Relaxed surfaces of IrCu (R-3m)

Miller indices refer to the conventional cell with roughly a = 2.6 Å, c = 12.9 Å. A slab's termination, or an adsorbate's site, needn't be the most stable one. Unless it was free, the lattice is the bulk crystal's, which may come from another functional.

A (0001) slab (2 Cu and 2 Ir atoms, net moment 0.8 μB), relaxed in r2SCAN with the first 2 atoms held:
4
Lattice="2.6732 0 0 -1.3366 2.315 0 0 0 20.6762" pbc="T T F"
Ir 0 0 5.936
Cu 1.337 0.772 8.029
Ir 0 1.543 10.16
Cu 0 0 12.251

A (0001) slab with N added as an adsorbate (14 Cu, 14 Ir and 1 N atoms), relaxed in r2SCAN with the first 14 atoms held:
29
Lattice="-1.3366 6.9451 0 -6.6829 2.315 0 0 0 20.6762" pbc="T T F"
Cu 0 0 5.937
Cu -4.01 2.315 5.937
Cu -1.337 2.315 5.937
Cu -5.346 4.63 5.937
Cu -2.673 4.63 5.937
Cu -6.683 6.945 5.937
Cu -4.01 6.945 5.937
Ir -2.673 1.543 8.029
Ir -6.683 3.858 8.029
Ir -4.01 3.858 8.029
Ir -1.337 3.858 8.029
Ir -5.346 6.173 8.029
Ir -2.673 6.173 8.029
Ir -6.683 8.488 8.029
Cu -1.37 0.777 10.142
Cu -5.334 3.055 10.142
Cu -6.662 5.428 10.142
Cu -2.68 3.084 10.16
Cu -4.008 5.409 10.16
Cu -1.331 5.397 10.16
Cu -5.346 7.717 10.182
Ir -0.045 0.03 12.205
Ir -1.288 2.339 12.205
Ir -5.35 4.576 12.205
Ir -3.995 2.375 12.328
Ir -2.673 4.63 12.263
Ir -6.742 6.928 12.328
Ir -3.965 6.902 12.328
N -5.346 7.717 13.408

A (0001) slab with N added as an adsorbate (14 Cu, 14 Ir and 1 N atoms, net moment 1.9 μB), relaxed in r2SCAN with the first 14 atoms held:
29
Lattice="-1.3366 6.9451 0 -6.6829 2.315 0 0 0 20.6762" pbc="T T F"
Cu 0 0 5.937
Cu -4.01 2.315 5.937
Cu -1.337 2.315 5.937
Cu -5.346 4.63 5.937
Cu -2.673 4.63 5.937
Cu -6.683 6.945 5.937
Cu -4.01 6.945 5.937
Ir -2.673 1.543 8.029
Ir -6.683 3.858 8.029
Ir -4.01 3.858 8.029
Ir -1.337 3.858 8.029
Ir -5.346 6.173 8.029
Ir -2.673 6.173 8.029
Ir -6.683 8.488 8.029
Cu -5.339 3.094 10.145
Cu -6.68 5.392 10.145
Cu -4.02 5.404 10.145
Cu -1.337 5.402 10.13
Cu -1.351 0.774 10.176
Cu -2.668 3.074 10.176
Cu -5.338 7.728 10.176
Ir -5.346 4.63 12.227
Ir -2.679 4.695 12.205
Ir -6.737 6.908 12.205
Ir -7.961 9.232 12.205
Ir -1.293 2.312 12.364
Ir -4.029 2.354 12.364
Ir -4.034 6.909 12.364
N -2.673 1.543 13.495

A (0001) slab with O added as an adsorbate (14 Cu, 14 Ir and 1 O atoms, net moment 1.6 μB), relaxed in r2SCAN with the first 14 atoms held:
29
Lattice="-1.3366 6.9451 0 -6.6829 2.315 0 0 0 20.6762" pbc="T T F"
Cu 0 0 5.937
Cu -4.01 2.315 5.937
Cu -1.337 2.315 5.937
Cu -5.346 4.63 5.937
Cu -2.673 4.63 5.937
Cu -6.683 6.945 5.937
Cu -4.01 6.945 5.937
Ir -2.673 1.543 8.029
Ir -6.683 3.858 8.029
Ir -4.01 3.858 8.029
Ir -1.337 3.858 8.029
Ir -5.346 6.173 8.029
Ir -2.673 6.173 8.029
Ir -6.683 8.488 8.029
Cu -5.326 3.078 10.143
Cu -6.701 5.388 10.143
Cu -4.012 5.424 10.143
Cu -1.337 5.402 10.127
Cu -1.348 0.776 10.187
Cu -2.671 3.074 10.187
Cu -5.337 7.724 10.187
Ir -5.346 4.63 12.184
Ir -2.678 4.705 12.212
Ir -6.745 6.903 12.212
Ir -7.952 9.227 12.212
Ir -1.274 2.331 12.36
Ir -4.055 2.361 12.36
Ir -4.027 6.883 12.36
O -2.673 1.543 13.535

A (0001) slab with O added as an adsorbate (14 Cu, 14 Ir and 1 O atoms, net moment 1.4 μB), relaxed in r2SCAN with the first 14 atoms held:
29
Lattice="-1.3366 6.9451 0 -6.6829 2.315 0 0 0 20.6762" pbc="T T F"
Cu 0 0 5.937
Cu -4.01 2.315 5.937
Cu -1.337 2.315 5.937
Cu -5.346 4.63 5.937
Cu -2.673 4.63 5.937
Cu -6.683 6.945 5.937
Cu -4.01 6.945 5.937
Ir -2.673 1.543 8.029
Ir -6.683 3.858 8.029
Ir -4.01 3.858 8.029
Ir -1.337 3.858 8.029
Ir -5.346 6.173 8.029
Ir -2.673 6.173 8.029
Ir -6.683 8.488 8.029
Cu -5.381 3.088 10.142
Cu -2.657 3.056 10.142
Cu -3.991 5.431 10.142
Cu -1.337 0.772 10.206
Cu -6.704 5.39 10.155
Cu -1.336 5.426 10.155
Cu -5.326 7.705 10.155
Ir -4.062 2.344 12.199
Ir -2.672 4.571 12.199
Ir -5.296 4.661 12.199
Ir -6.683 6.945 12.222
Ir -1.326 2.389 12.358
Ir -4.079 6.917 12.358
Ir -7.961 9.214 12.358
O -1.337 0.772 13.511

A (0001) slab with O added as an adsorbate (14 Cu, 14 Ir and 1 O atoms, net moment 5.2 μB), relaxed in r2SCAN with the first 14 atoms held:
29
Lattice="-1.3366 6.9451 0 -6.6829 2.315 0 0 0 20.6762" pbc="T T F"
Ir 0 0 5.936
Ir -4.01 2.315 5.936
Ir -1.337 2.315 5.936
Ir -5.346 4.63 5.936
Ir -2.673 4.63 5.936
Ir -6.683 6.945 5.936
Ir -4.01 6.945 5.936
Cu -1.337 0.772 8.029
Cu -5.346 3.087 8.029
Cu -2.673 3.087 8.029
Cu -6.683 5.402 8.029
Cu -4.01 5.402 8.029
Cu -1.337 5.402 8.029
Cu -5.346 7.717 8.029
Ir -2.675 1.55 10.09
Ir -5.34 6.172 10.09
Ir -6.687 8.484 10.09
Ir -4.002 3.85 10.234
Ir -6.683 3.858 10.164
Ir -1.333 3.869 10.234
Ir -2.684 6.171 10.234
Cu -6.681 2.341 12.244
Cu -1.316 2.3 12.244
Cu -5.37 4.619 12.244
Cu -4.007 2.339 12.286
Cu -2.673 4.63 12.31
Cu -6.705 6.935 12.286
Cu -3.99 6.931 12.286
O -5.346 7.717 13.335
